Relaxed point defects in Sr6ScAlB6O18 (R-3)

Each is one defect in a periodic cell, named by the atoms that it adds and removes. Nearby atoms may have rearranged, and its site needn't be the most stable one. Unless it was free, the lattice is the bulk crystal's, which may come from another functional.

Sc in place of one O atom (Al4B24O71Sc5Sr24, charge +1), loosely relaxed in r2SCAN:
128
Lattice="-6.0199 -10.4267 0 6.0199 -10.4267 0 0 -6.9512 12.0021" pbc="T T T"
Sr 0.6 -16.901 0.246
Sr -2.896 -12.932 0.199
Sr 2.272 -11.888 0.183
O -1.171 -14.973 0.47
O 1.525 -14.367 0.465
O -0.363 -12.328 0.473
B 0.471 -8.881 0.86
B -1.889 -6.385 0.864
B 1.453 -5.582 0.861
O 0.422 -19.228 1.241
O 4.37 -10.981 1.178
O -4.813 -11.64 1.252
O 1.495 -9.691 1.278
O -3.101 -6.871 1.288
O 1.633 -4.29 1.284
O -1.451 -17.739 1.518
Al 0.005 -13.893 1.507
O 4.206 -13.344 1.536
O -2.686 -10.551 1.563
O -0.552 -8.533 1.731
O 1.669 -6.647 1.726
O -1.069 -5.683 1.732
B -0.736 -18.747 2.007
B 4.327 -12.114 2.025
B -3.801 -11.079 2.078
Sc -0.071 -20.813 2.508
O 0.384 -15.44 2.538
O -1.545 -13.424 2.526
O 1.179 -12.784 2.526
Sr -2.394 -15.87 2.771
Sr 2.92 -15.017 2.782
Sr -0.521 -10.841 2.766
Sc 0.019 -6.947 3.007
Sr 3.004 -9.439 3.302
Sr -3.586 -8.36 3.278
Sr 0.617 -3.113 3.282
O 4.56 -11.82 3.354
O -4.151 -10.999 3.407
B 0.426 -15.84 3.855
B -1.9 -13.298 3.856
B 1.462 -12.56 3.858
O 1.413 -16.688 4.298
O -3.104 -13.776 4.305
O 1.64 -11.283 4.326
O 1.089 -8.249 4.313
O -1.666 -7.204 4.307
O 0.62 -5.36 4.306
O -2.871 -17.516 4.727
O -0.603 -15.465 4.718
O 4.594 -14.607 4.723
O 1.673 -13.644 4.709
O -1.068 -12.584 4.715
O -1.65 -9.564 4.713
Al 0.017 -20.695 5.02
B -1.445 -8.288 5.16
B 1.928 -7.529 5.165
B -0.428 -5.007 5.158
O 0.414 -22.355 5.585
O -1.629 -20.381 5.636
O 1.27 -19.61 5.656
Sr -0.573 -17.669 5.837
Sr 3.622 -12.479 5.758
Sr -3.016 -11.452 5.774
Sc 0.003 -13.885 6.005
Sr 3.096 -16.33 6.274
Sr -3.647 -15.347 6.271
Sr 0.567 -9.999 6.276
O -1.152 -8.05 6.485
O 1.563 -7.383 6.487
O -0.373 -5.382 6.483
B 0.46 -22.791 6.911
B -1.973 -20.242 6.976
B 1.533 -19.404 7.005
O 1.062 -15.21 7.29
O -1.669 -14.149 7.298
O -4.56 -13.186 7.311
O 0.612 -12.316 7.293
O 1.716 -18.14 7.442
O 2.85 -10.276 7.398
Al 0.012 -6.938 7.49
O -0.592 -22.429 7.735
O -1.676 -16.504 7.737
O 3.112 -14.042 7.717
O -1.422 -11.127 7.726
O 1.692 -20.529 7.791
O -1.093 -19.526 7.77
B 1.893 -14.494 8.148
B -1.459 -15.22 8.161
B -0.421 -11.958 8.154
O 4.482 -16.918 8.512
O -4.852 -16.239 8.503
O 0.404 -8.509 8.5
Sr -0.572 -24.732 8.758
Sr 3.709 -19.397 8.778
Sr -3.089 -18.372 8.764
Sc 0.002 -20.841 9.048
Sr 0.57 -16.923 9.308
Sr -2.923 -12.841 9.265
Sr 2.372 -11.896 9.273
O -1.16 -14.982 9.486
O 1.539 -14.36 9.478
O -0.361 -12.337 9.481
B 4.088 -16.769 9.821
B -4.531 -15.979 9.815
B 0.474 -8.935 9.805
O 1.063 -22.17 10.288
O -1.669 -21.118 10.289
O 0.588 -19.249 10.291
O 2.894 -17.24 10.275
O -4.337 -14.71 10.264
O 1.484 -9.725 10.257
Al 0.008 -13.892 10.504
O -1.655 -23.468 10.695
O 3.099 -20.983 10.693
O -1.457 -18.088 10.709
O -4.312 -17.069 10.666
O 4.921 -16.048 10.682
O -0.575 -8.594 10.661
B -1.452 -22.198 11.149
B 1.896 -21.448 11.145
B -0.452 -18.897 11.151
O 0.379 -15.456 11.532
O -1.534 -13.432 11.531
O 1.182 -12.796 11.53
Sr -2.308 -15.903 11.695
Sr 2.913 -14.872 11.708
Sr -0.588 -10.912 11.683
Sc 0.013 -6.971 11.784

Sc in place of one O atom (Al4B24O71Sc5Sr24, charge +3), loosely relaxed in r2SCAN:
128
Lattice="-6.0199 -10.4267 0 6.0199 -10.4267 0 0 -6.9512 12.0021" pbc="T T T"
Sr 0.58 -17.01 0.198
Sr -2.959 -12.817 0.171
Sr 2.318 -11.903 0.22
O -1.282 -15.016 0.504
O 1.484 -14.433 0.505
O -0.399 -12.38 0.462
B -1.88 -6.344 0.838
B 1.413 -5.559 0.778
B 0.484 -8.905 0.882
O 0.605 -19.315 1.15
O 1.555 -4.256 1.215
O -4.946 -11.715 1.274
O 1.469 -9.759 1.326
O -3.103 -6.787 1.285
Al -0.089 -13.944 1.47
O 4.334 -12.696 1.507
O 4.648 -10.266 1.456
O 1.666 -6.618 1.648
O -2.915 -10.514 1.697
O -0.562 -8.545 1.727
O -1.054 -5.603 1.689
B -0.561 -19.391 1.917
B 4.696 -11.556 2.135
B -4.12 -10.992 2.136
O -1.612 -13.348 2.532
O 1.091 -12.876 2.493
O 0.144 -15.479 2.605
Sr 2.954 -14.966 2.614
Sr -2.754 -15.543 2.707
Sr -0.634 -10.876 2.696
Sc 0.021 -6.944 2.964
Sr -3.57 -8.413 3.213
Sr 0.527 -2.979 3.242
O -0.363 -19.376 3.371
Sr 2.971 -9.678 3.382
Sc -0.776 -17.465 3.525
O 4.898 -11.511 3.482
O -4.477 -10.846 3.468
B 1.315 -12.853 3.829
B -1.937 -13.229 3.872
B 0.491 -15.468 4.024
O 1.203 -8.238 4.231
O 0.67 -5.325 4.215
O 1.23 -16.709 4.28
O -3.163 -13.665 4.303
O -1.636 -7.212 4.254
O -2.659 -17.63 4.519
O 1.316 -14.151 4.496
O 1.709 -11.724 4.47
Al 0.031 -20.852 4.566
O 4.587 -14.636 4.615
O -1.073 -12.58 4.741
O -1.616 -9.576 4.678
O -0.746 -15.496 4.815
B -1.404 -8.294 5.108
B 2.079 -7.548 5.058
B -0.402 -5.007 5.063
O 0.392 -22.408 5.535
O -1.534 -20.427 5.502
O 1.149 -19.689 5.542
Sr 3.717 -12.522 5.771
Sr -3.08 -11.415 5.761
Sc -0.152 -13.888 6.131
Sr 3.147 -16.365 6.249
Sr -0.327 -17.529 6.338
Sr -3.684 -15.273 6.306
Sr 0.571 -10.045 6.262
O -1.069 -8.047 6.42
O 1.744 -7.325 6.362
O -0.34 -5.387 6.39
B -1.897 -20.273 6.823
B 0.455 -22.784 6.869
B 1.498 -19.522 6.873
O 2.91 -10.316 7.247
O 1.002 -15.303 7.299
O -4.558 -13.16 7.311
O 0.578 -12.351 7.312
O 1.767 -18.257 7.355
O -1.723 -14.162 7.405
Al 0.052 -6.935 7.436
O 3.063 -14.107 7.63
O -0.608 -22.449 7.707
O 1.678 -20.618 7.7
O -1.065 -19.56 7.692
O -1.424 -11.107 7.717
O -1.794 -16.499 7.866
B 1.865 -14.55 8.122
B -0.448 -11.944 8.176
B -1.515 -15.236 8.281
O 0.45 -8.496 8.423
O 4.506 -16.925 8.485
O -4.847 -16.246 8.452
Sr -0.57 -24.756 8.732
Sr -3.057 -18.458 8.733
Sr 3.657 -19.394 8.75
Sc -0.005 -20.869 9.009
Sr 2.382 -11.905 9.22
Sr -2.951 -12.806 9.279
Sr 0.643 -16.908 9.447
O 1.545 -14.378 9.454
O -0.39 -12.321 9.493
O -1.128 -15 9.564
B 0.478 -8.904 9.741
B 4.166 -16.791 9.82
B -4.502 -16.004 9.762
O -4.312 -14.739 10.232
O 1.465 -9.722 10.208
O 1.051 -22.172 10.301
O -1.677 -21.153 10.288
O 0.598 -19.28 10.292
O 2.969 -17.258 10.307
Al 0.02 -13.877 10.512
O -4.263 -17.1 10.607
O -0.562 -8.527 10.595
O -1.655 -23.514 10.729
O -1.434 -18.087 10.72
O 5.001 -16.065 10.67
O 3.078 -20.971 10.772
B -0.451 -18.934 11.143
B -1.499 -22.224 11.158
B 1.866 -21.464 11.176
O -1.518 -13.444 11.529
O 1.179 -12.761 11.459
O 0.456 -15.449 11.566
Sr -2.337 -15.905 11.727
Sr 2.959 -14.929 11.741
Sr -0.572 -10.796 11.671
Sc -5.876 -17.404 11.818

Sc in place of one O atom (Al4B24O71Sc5Sr24, charge -1), loosely relaxed in r2SCAN:
128
Lattice="-6.0199 -10.4267 0 6.0199 -10.4267 0 0 -6.9512 12.0021" pbc="T T T"
Sr 0.592 -16.914 0.176
Sr -2.914 -12.954 0.241
Sr 2.345 -11.874 0.251
O -0.346 -12.409 0.44
O -1.179 -15.033 0.464
O 1.525 -14.404 0.464
B 0.422 -8.883 0.866
B -1.921 -6.372 0.852
B 1.434 -5.599 0.856
O 0.355 -19.032 1.321
O -2.46 -10.778 1.316
O 4.325 -10.711 1.301
O 1.423 -9.714 1.286
O -3.133 -6.856 1.272
O 1.666 -4.325 1.304
Al -0.007 -13.936 1.494
O 4.049 -13.18 1.473
O -1.741 -17.918 1.604
O -0.607 -8.523 1.727
O 1.592 -6.674 1.712
O -1.105 -5.662 1.724
B -3.71 -10.843 1.833
B 4.58 -12.008 1.973
B -0.661 -18.517 2.132
Sc 0.206 -20.854 2.472
O 0.379 -15.508 2.518
O -1.54 -13.512 2.533
O 1.127 -12.815 2.535
Sr 2.929 -14.929 2.732
Sr -2.442 -15.92 2.784
Sr -0.548 -10.857 2.753
Sc -0.022 -6.955 2.999
O -3.847 -11.191 3.197
Sr 3.07 -9.478 3.241
Sr 2.292 -18.726 3.28
Sr -5.354 -13.445 3.296
O 4.634 -11.812 3.39
O -0.514 -18.781 3.47
B 0.449 -15.847 3.855
B -1.891 -13.353 3.857
B 1.438 -12.561 3.854
O 1.48 -16.616 4.328
O -3.069 -13.853 4.347
O 1.632 -11.282 4.305
O 1.083 -8.27 4.282
O -1.706 -7.232 4.298
O 0.591 -5.369 4.29
O -0.587 -15.482 4.711
O 4.557 -14.64 4.729
O 1.662 -13.637 4.714
O -1.063 -12.609 4.703
O -1.67 -9.59 4.713
O -2.924 -17.473 4.756
Al 0.012 -20.841 4.935
B -1.482 -8.311 5.149
B -0.445 -5.02 5.149
B 1.892 -7.545 5.153
O 0.433 -22.456 5.621
O -1.602 -20.426 5.598
O 1.184 -19.661 5.639
Sr 3.638 -12.5 5.713
Sr -3.033 -11.47 5.707
Sr -0.594 -17.731 5.781
Sc -0.002 -13.907 6
Sr 3.096 -16.339 6.284
Sr -3.67 -15.383 6.289
Sr 0.556 -10.008 6.255
O -1.187 -8.066 6.475
O 1.518 -7.435 6.479
O -0.377 -5.401 6.477
B -1.962 -20.278 6.936
B 0.478 -22.854 6.955
B 1.496 -19.443 6.975
O 1.057 -15.224 7.299
O -1.671 -14.183 7.291
O 0.596 -12.322 7.286
O 1.699 -18.178 7.407
O -4.546 -13.239 7.37
O 2.858 -10.313 7.353
Al -0.01 -6.971 7.493
O -1.098 -19.565 7.747
O -1.687 -16.532 7.739
O 3.099 -14.046 7.72
O -1.451 -11.151 7.701
O -0.581 -22.474 7.759
O 1.683 -20.562 7.765
B -0.441 -11.963 8.143
B -1.463 -15.249 8.16
B 1.883 -14.5 8.155
O 4.485 -16.947 8.519
O -4.868 -16.273 8.49
O 0.39 -8.542 8.487
Sr -0.591 -24.79 8.772
Sr 3.677 -19.405 8.793
Sr -3.093 -18.415 8.773
Sc 0.002 -20.867 9.044
Sr 0.574 -16.955 9.303
Sr -2.914 -12.855 9.279
Sr 2.344 -11.885 9.275
O -1.163 -14.994 9.482
O 1.521 -14.355 9.48
O -0.374 -12.331 9.471
B -4.545 -16.024 9.811
B 0.443 -8.915 9.818
B 4.127 -16.795 9.854
O -4.357 -14.742 10.25
O 1.078 -22.175 10.275
O -1.679 -21.145 10.287
O 0.641 -19.299 10.276
O 2.906 -17.256 10.281
O 1.469 -9.702 10.272
Al -0.015 -13.88 10.517
O -4.286 -17.103 10.638
O -0.604 -8.556 10.644
O -1.681 -23.499 10.687
O 3.112 -21.002 10.697
O -1.386 -18.122 10.652
O 4.944 -16.057 10.683
B -1.474 -22.23 11.142
B 1.906 -21.451 11.144
B -0.413 -18.95 11.132
O 0.355 -15.449 11.537
O -1.555 -13.437 11.526
O 1.159 -12.781 11.522
Sr -2.345 -15.94 11.694
Sr 2.907 -14.969 11.698
Sr -0.571 -10.778 11.799
Sc -5.91 -17.438 11.997

Sc in place of one O atom (Al4B24O71Sc5Sr24, charge -3), loosely relaxed in r2SCAN:
128
Lattice="-6.0199 -10.4267 0 6.0199 -10.4267 0 0 -6.9512 12.0021" pbc="T T T"
Sr 0.551 -16.917 0.238
Sr -3.073 -12.748 0.397
O -1.15 -15.023 0.457
O 1.509 -14.314 0.489
O -0.426 -12.308 0.465
Sr 2.39 -11.877 0.453
B 0.433 -8.924 0.837
B 1.485 -5.647 0.833
B -1.905 -6.395 0.856
O 4.596 -10.765 1.206
O 1.697 -4.367 1.225
O 0.647 -19.158 1.288
O 1.481 -9.687 1.263
O -3.134 -6.83 1.264
Al -0.092 -13.873 1.519
O -1.444 -18.042 1.729
O 4.578 -13.216 1.729
O -0.598 -8.577 1.704
O 1.686 -6.695 1.723
O -1.069 -5.714 1.731
O -2.931 -10.553 1.847
Sc -5.379 -10.75 2.039
B -0.425 -18.836 2.132
B 4.257 -11.98 2.382
O 0.394 -15.475 2.503
O -1.625 -13.5 2.451
O 1.017 -12.763 2.513
Sr 2.942 -14.813 2.699
Sr -2.344 -15.834 2.804
Sr -0.658 -10.892 2.824
B -3.401 -11.561 2.899
Sc 0.029 -7.018 2.991
Sr 3.108 -9.584 3.208
Sr 0.608 -3.249 3.208
Sr -3.584 -8.372 3.275
O -0.327 -19.359 3.421
O 5.282 -11.603 3.44
B -2.359 -12.953 3.592
B 0.476 -15.853 3.826
B 1.492 -12.487 3.785
O -4.267 -10.703 3.817
O 1.493 -16.665 4.262
O -3.197 -13.913 4.307
O 1.507 -11.215 4.318
O 1.143 -8.283 4.264
O -1.643 -7.222 4.309
O 0.565 -5.47 4.309
Al 0.09 -20.871 4.678
O -2.863 -17.485 4.735
O -0.553 -15.521 4.695
O 4.552 -14.664 4.694
O 1.68 -13.589 4.659
O -1.161 -12.571 4.7
O -1.662 -9.563 4.774
B 1.942 -7.538 5.126
B -0.474 -5.064 5.135
B -1.461 -8.286 5.184
O -1.541 -20.45 5.501
O 1.048 -19.615 5.644
Sr 3.67 -12.471 5.608
O 0.412 -22.402 5.66
Sr -0.588 -17.731 5.76
Sc -0.109 -13.796 5.833
Sr -3.031 -11.522 5.807
Sr 3.042 -16.303 6.235
Sr -3.663 -15.325 6.232
Sr 0.546 -10.022 6.239
O 1.536 -7.377 6.439
O -1.183 -8.028 6.505
O -0.419 -5.384 6.472
B -1.92 -20.292 6.827
B 1.42 -19.429 6.946
B 0.447 -22.777 6.97
O 2.889 -10.328 7.241
O 1.029 -15.214 7.256
O -1.706 -14.157 7.283
O 0.571 -12.305 7.292
O 1.675 -18.16 7.39
O -4.587 -13.181 7.419
Al 0.002 -6.931 7.464
O -1.108 -19.553 7.684
O -1.677 -16.52 7.705
O 3.073 -14.025 7.662
O -0.624 -22.418 7.789
O 1.641 -20.53 7.767
O -1.446 -11.11 7.788
B -1.468 -15.23 8.129
B 1.851 -14.497 8.096
B -0.438 -11.958 8.173
O -4.885 -16.186 8.436
O 0.45 -8.501 8.428
O 4.46 -16.924 8.502
Sr -0.609 -24.716 8.717
Sr -3.077 -18.416 8.741
Sr 3.605 -19.374 8.771
Sc -0.031 -20.821 9.051
Sr 2.404 -11.924 9.211
Sr 0.548 -16.918 9.298
Sr -2.919 -12.861 9.313
O 1.528 -14.388 9.446
O -1.177 -15.001 9.462
O -0.37 -12.368 9.492
B 0.479 -9.053 9.685
B 4.07 -16.688 9.803
B -4.555 -15.975 9.76
O 1.515 -9.803 10.123
O 1.07 -22.128 10.303
O -1.69 -21.09 10.293
O 0.545 -19.227 10.284
O 2.928 -17.241 10.321
O -4.352 -14.717 10.253
Al -0.013 -13.933 10.496
O -0.626 -8.82 10.498
O -4.375 -17.089 10.552
O 4.842 -15.818 10.576
O -1.727 -23.442 10.691
O -1.488 -18.043 10.714
O 3.113 -20.977 10.753
B -1.498 -22.17 11.149
B 1.89 -21.406 11.177
B -0.492 -18.878 11.157
O 0.357 -15.497 11.511
O -1.542 -13.481 11.531
O 1.178 -12.877 11.517
Sc -0.233 -7.132 11.517
Sr 2.92 -14.913 11.778
Sr -0.527 -10.885 11.783
Sr -2.519 -16.006 11.859

Sc in place of one O atom (Al4B24O71Sc5Sr24, charge +2, atomic moments summing to 0.7 μB), relaxed in r2SCAN:
128
Lattice="-6.0199 -10.4267 0 6.0199 -10.4267 0 0 -6.9512 12.0021" pbc="T T T"
Sr 0.592 -16.905 0.24
Sr -2.894 -12.924 0.197
Sr 2.279 -11.89 0.176
O -1.178 -14.982 0.466
O 1.524 -14.373 0.455
O -0.356 -12.332 0.459
B 0.462 -8.878 0.858
B -1.89 -6.376 0.859
B 1.454 -5.583 0.857
O 4.401 -10.926 1.232
O 0.417 -19.261 1.286
O -4.834 -11.613 1.284
O 1.49 -9.688 1.273
O -3.105 -6.862 1.278
O 1.632 -4.29 1.281
Al 0.003 -13.894 1.495
O 4.188 -13.299 1.533
O -1.477 -17.825 1.61
O -2.683 -10.569 1.577
O -0.561 -8.529 1.73
O 1.672 -6.647 1.726
O -1.072 -5.67 1.73
B 4.346 -12.09 2.045
B -0.653 -18.729 2.109
B -3.813 -11.04 2.088
O 0.376 -15.447 2.523
O -1.543 -13.42 2.517
O 1.183 -12.788 2.513
Sc -0.062 -20.843 2.582
Sr -2.396 -15.861 2.772
Sr 2.91 -15.005 2.767
Sr -0.507 -10.836 2.759
Sc 0.016 -6.944 3.005
Sr 2.955 -9.389 3.278
Sr -3.536 -8.317 3.261
Sr 0.611 -3.163 3.274
O 4.629 -11.824 3.381
O -4.193 -10.884 3.419
B 0.422 -15.836 3.843
B -1.893 -13.289 3.846
B 1.467 -12.559 3.844
O 1.411 -16.68 4.288
O -3.107 -13.748 4.293
O 1.66 -11.28 4.304
O 1.072 -8.246 4.322
O -1.65 -7.193 4.32
O 0.625 -5.372 4.317
O -2.879 -17.525 4.726
O -0.608 -15.456 4.704
O 4.599 -14.613 4.719
O 1.671 -13.644 4.697
O -1.054 -12.578 4.702
O -1.66 -9.558 4.718
Al 0.015 -20.779 5.152
B -1.44 -8.284 5.169
B 1.919 -7.529 5.172
B -0.428 -5.014 5.166
O 0.456 -22.417 5.582
O -1.638 -20.403 5.587
O 1.199 -19.579 5.599
Sr -0.581 -17.639 5.834
Sr 3.588 -12.508 5.776
Sr -2.978 -11.476 5.788
Sc 0.005 -13.884 5.998
Sr 3.1 -16.319 6.277
Sr -3.645 -15.346 6.28
Sr 0.563 -10.002 6.273
O -1.15 -8.051 6.494
O 1.562 -7.382 6.494
O -0.371 -5.381 6.491
B 0.482 -22.831 6.927
B -1.983 -20.247 6.942
B 1.512 -19.389 6.958
O 1.059 -15.209 7.287
O -1.664 -14.147 7.293
O -4.545 -13.212 7.343
O 0.615 -12.317 7.29
O 1.712 -18.136 7.4
O 2.849 -10.285 7.368
Al 0.011 -6.939 7.497
O -0.581 -22.437 7.714
O 1.675 -20.527 7.719
O -1.093 -19.538 7.724
O -1.68 -16.502 7.735
O 3.11 -14.045 7.72
O -1.42 -11.128 7.727
B 1.89 -14.497 8.149
B -1.458 -15.218 8.158
B -0.418 -11.96 8.153
O 4.48 -16.917 8.518
O -4.848 -16.243 8.514
O 0.399 -8.511 8.507
Sr -0.577 -24.744 8.763
Sr 3.691 -19.398 8.762
Sr -3.087 -18.379 8.76
Sc 0.002 -20.846 9.039
Sr 0.568 -16.923 9.296
Sr -2.914 -12.853 9.279
Sr 2.367 -11.896 9.275
O -1.162 -14.978 9.484
O 1.537 -14.365 9.479
O -0.353 -12.337 9.48
B 4.081 -16.776 9.823
B -4.528 -15.978 9.821
B 0.472 -8.931 9.811
O 1.065 -22.167 10.272
O -1.667 -21.128 10.277
O 0.59 -19.255 10.271
O 2.89 -17.243 10.279
O -4.339 -14.715 10.283
O 1.476 -9.724 10.266
Al 0.009 -13.892 10.503
O -1.652 -23.481 10.703
O 3.097 -20.977 10.683
O -1.454 -18.095 10.698
O -4.318 -17.071 10.68
O 4.919 -16.058 10.694
O -0.575 -8.576 10.675
B -1.453 -22.204 11.143
B 1.895 -21.446 11.134
B -0.448 -18.903 11.137
O 0.375 -15.457 11.531
O -1.529 -13.427 11.53
O 1.185 -12.797 11.528
Sr -2.293 -15.908 11.689
Sr 2.908 -14.868 11.702
Sr -0.595 -10.91 11.673
Sc 0.012 -6.958 11.76

Sc in place of one O atom (Al4B24O71Sc5Sr24, charge +4, atomic moments summing to 0.6 μB), loosely relaxed in r2SCAN:
128
Lattice="-6.0199 -10.4267 0 6.0199 -10.4267 0 0 -6.9512 12.0021" pbc="T T T"
Sr -2.937 -12.906 0.228
Sr 2.281 -11.843 0.206
O -1.188 -15.044 0.467
O 1.521 -14.392 0.454
O -0.374 -12.356 0.453
B 0.409 -8.902 0.924
B -2.076 -6.388 0.915
B 1.436 -5.606 0.878
O 0.558 -19.18 1.17
O -4.977 -11.712 1.226
O 1.607 -4.322 1.321
Al -0.027 -13.92 1.439
O 1.45 -9.692 1.362
O -3.359 -6.782 1.415
O 4.287 -12.667 1.539
O 4.753 -10.252 1.52
O -2.882 -10.65 1.676
O 1.709 -6.688 1.725
O -0.658 -8.588 1.784
O -1.215 -5.706 1.761
B -0.38 -19.666 2.028
B -4.123 -11.054 2.094
B 4.688 -11.582 2.203
O -1.532 -13.428 2.534
O 1.16 -12.825 2.488
Sc 0.765 -17.412 2.573
O 0.377 -15.37 2.603
Sr 3.021 -14.743 2.644
Sr -0.504 -10.939 2.737
Sr -2.466 -15.8 2.839
Sc 0.022 -6.947 3.023
Sr -3.098 -8.748 3.221
O -0.407 -19.206 3.312
Sr 0.621 -3.033 3.303
O -4.504 -10.829 3.407
O 4.911 -11.496 3.526
Sr 2.97 -9.493 3.454
B 1.355 -12.762 3.841
B -1.892 -13.279 3.866
B 0.539 -15.377 4.069
O 1.367 -16.572 4.323
O -3.114 -13.732 4.295
O 1.059 -8.287 4.315
O -1.602 -7.256 4.348
O 0.59 -5.347 4.267
O 1.703 -11.596 4.443
O 1.386 -14.02 4.543
Al 0.056 -20.848 4.592
O -2.901 -17.547 4.687
O 4.568 -14.577 4.657
O -1.068 -12.556 4.724
O -0.667 -15.364 4.807
O -1.533 -9.623 4.781
B -0.469 -4.998 5.115
B -1.372 -8.319 5.218
B 1.9 -7.544 5.156
O 1.193 -19.672 5.447
O 0.43 -22.388 5.528
O -1.509 -20.371 5.487
Sr -0.599 -17.677 5.842
Sr 3.657 -12.482 5.788
Sr -3.05 -11.482 5.822
Sc -0.146 -13.854 6.159
Sr 3.055 -16.358 6.259
Sr -3.691 -15.348 6.282
Sr 0.56 -10.056 6.324
O -0.434 -5.393 6.435
O -1.163 -8.079 6.541
O 1.542 -7.382 6.467
B -1.888 -20.256 6.818
B 1.454 -19.454 6.801
B 0.456 -22.784 6.856
O 2.926 -10.32 7.229
O 1.633 -18.183 7.265
O 1.001 -15.208 7.316
O -4.58 -13.19 7.289
O -1.756 -14.168 7.38
O 0.575 -12.317 7.395
Al -0.009 -6.963 7.481
O 1.644 -20.549 7.639
O -0.611 -22.436 7.681
O -1.074 -19.529 7.678
O 3.05 -14.037 7.709
O -1.725 -16.527 7.766
O -1.46 -11.129 7.783
B -1.52 -15.261 8.225
B 1.841 -14.495 8.168
B -0.467 -11.943 8.247
O -4.894 -16.262 8.445
O 4.473 -16.909 8.533
O 0.406 -8.532 8.489
Sr 5.384 -14.359 8.598
Sr 3.605 -19.38 8.737
Sr -3.081 -18.466 8.71
Sc -0.011 -20.83 8.958
Sr -2.945 -12.821 9.237
Sr 2.358 -11.889 9.245
Sr 0.546 -16.972 9.251
O -1.181 -15.024 9.537
O 1.497 -14.363 9.506
O -0.441 -12.347 9.567
B -4.515 -16.011 9.725
B 0.446 -8.945 9.789
B 4.118 -16.76 9.852
O 1.101 -22.105 10.226
O -4.266 -14.751 10.16
O -1.685 -21.119 10.286
O 0.601 -19.271 10.273
O 2.911 -17.202 10.323
O 1.424 -9.759 10.272
Al -0.065 -13.909 10.549
O -4.295 -17.092 10.598
O -0.598 -8.542 10.648
O -1.709 -23.485 10.684
O 3.119 -20.914 10.746
O -1.471 -18.139 10.687
O 4.967 -16.036 10.714
B -1.51 -22.196 11.135
B 1.909 -21.404 11.13
B -0.456 -18.938 11.119
Sr -2.299 -16.011 11.649
O 0.327 -15.472 11.599
Sr 2.808 -14.912 11.63
O -1.726 -13.517 11.607
O 1.086 -12.814 11.572
Sr 0.513 -23.934 11.733
Sr -0.583 -10.834 11.726
Sc 0.119 -7.015 11.742

Sc in place of one O atom (Al4B24O71Sc5Sr24, charge -2, atomic moments summing to 0.6 μB), loosely relaxed in r2SCAN:
128
Lattice="-6.0199 -10.4267 0 6.0199 -10.4267 0 0 -6.9512 12.0021" pbc="T T T"
Sr 0.581 -16.891 0.24
O -1.143 -15.025 0.449
Sr -3.005 -12.787 0.397
Sr 2.398 -11.863 0.434
O 1.529 -14.31 0.491
O -0.413 -12.31 0.466
B 0.444 -8.919 0.84
B 1.467 -5.625 0.835
B -1.907 -6.391 0.862
O 0.574 -19.238 1.144
O 4.676 -10.801 1.208
O 1.676 -4.343 1.224
O 1.508 -9.668 1.252
O -3.128 -6.853 1.275
Al -0.075 -13.879 1.519
O -1.453 -18.07 1.716
O 4.637 -13.201 1.721
O -0.587 -8.591 1.716
O 1.679 -6.674 1.721
O -1.073 -5.712 1.734
O -2.968 -10.568 1.828
B -0.436 -18.881 2.067
Sc -5.351 -10.757 2.083
B 4.295 -11.95 2.34
O -1.611 -13.516 2.445
O 0.409 -15.484 2.494
O 1.031 -12.771 2.521
Sr 2.971 -14.793 2.704
Sr -2.347 -15.843 2.812
Sr -0.648 -10.895 2.817
B -3.39 -11.58 2.899
Sc 0.031 -7.018 2.999
Sr 3.1 -9.575 3.218
Sr -3.572 -8.366 3.286
Sr 0.606 -3.278 3.259
O -0.252 -19.385 3.354
O 5.294 -11.59 3.444
B -2.325 -12.967 3.6
B 0.485 -15.859 3.819
B 1.465 -12.504 3.805
O -4.254 -10.737 3.821
O 1.498 -16.672 4.256
O -3.183 -13.919 4.303
O 1.519 -11.231 4.32
O 1.145 -8.289 4.271
O -1.644 -7.228 4.314
O 0.565 -5.483 4.325
Al 0.09 -20.889 4.702
O -2.858 -17.5 4.743
O -0.545 -15.523 4.685
O 4.556 -14.666 4.708
O 1.677 -13.6 4.668
O -1.162 -12.581 4.679
O -1.671 -9.571 4.76
B 1.944 -7.548 5.137
B -0.475 -5.073 5.149
B -1.458 -8.298 5.182
O -1.545 -20.442 5.491
O 1.048 -19.62 5.625
Sr 3.663 -12.479 5.635
O 0.412 -22.417 5.663
Sr -0.584 -17.722 5.772
Sc -0.116 -13.809 5.841
Sr -3.024 -11.545 5.824
Sr 3.042 -16.299 6.24
Sr -3.667 -15.331 6.235
Sr 0.543 -10.021 6.24
O -1.168 -8.051 6.501
O 1.54 -7.391 6.452
O -0.416 -5.393 6.486
B -1.921 -20.283 6.822
B 1.418 -19.435 6.931
B 0.445 -22.79 6.975
O 2.89 -10.32 7.241
O 1.02 -15.21 7.256
O -1.709 -14.156 7.28
O 0.566 -12.308 7.287
O 1.668 -18.166 7.373
O -4.591 -13.198 7.423
Al -0.004 -6.943 7.465
O -1.107 -19.547 7.678
O -1.688 -16.518 7.71
O 3.065 -14.018 7.67
O -0.625 -22.427 7.79
O 1.637 -20.536 7.753
O -1.451 -11.111 7.781
B -1.479 -15.227 8.132
B 1.841 -14.491 8.099
B -0.444 -11.958 8.167
O 4.414 -16.937 8.469
O -4.893 -16.216 8.469
O 0.429 -8.498 8.459
Sr -0.613 -24.728 8.715
Sr -3.08 -18.419 8.743
Sr 3.609 -19.387 8.765
Sc -0.032 -20.824 9.044
Sr 2.377 -11.903 9.223
Sr 0.53 -16.924 9.287
Sr -2.927 -12.86 9.306
O 1.515 -14.376 9.448
O -1.195 -14.992 9.466
O -0.374 -12.358 9.489
B 3.987 -16.706 9.749
B 0.453 -8.966 9.749
B -4.543 -15.979 9.779
O 1.452 -9.759 10.212
O 1.077 -22.118 10.307
O -1.705 -21.099 10.29
O 0.543 -19.237 10.279
O 2.862 -17.251 10.277
O -4.365 -14.717 10.262
O 4.787 -15.88 10.55
Al -0.023 -13.922 10.493
O -4.348 -17.084 10.6
O -0.631 -8.641 10.565
O -1.714 -23.457 10.688
O 3.12 -20.955 10.745
O -1.49 -18.055 10.719
B -1.493 -22.181 11.141
B 1.899 -21.393 11.172
B -0.485 -18.883 11.155
O 0.34 -15.488 11.516
O -1.552 -13.463 11.532
O 1.165 -12.857 11.516
Sc 5.82 -17.357 11.572
Sr -0.547 -10.861 11.748
Sr -2.447 -15.984 11.834
Sr 2.884 -14.881 11.753
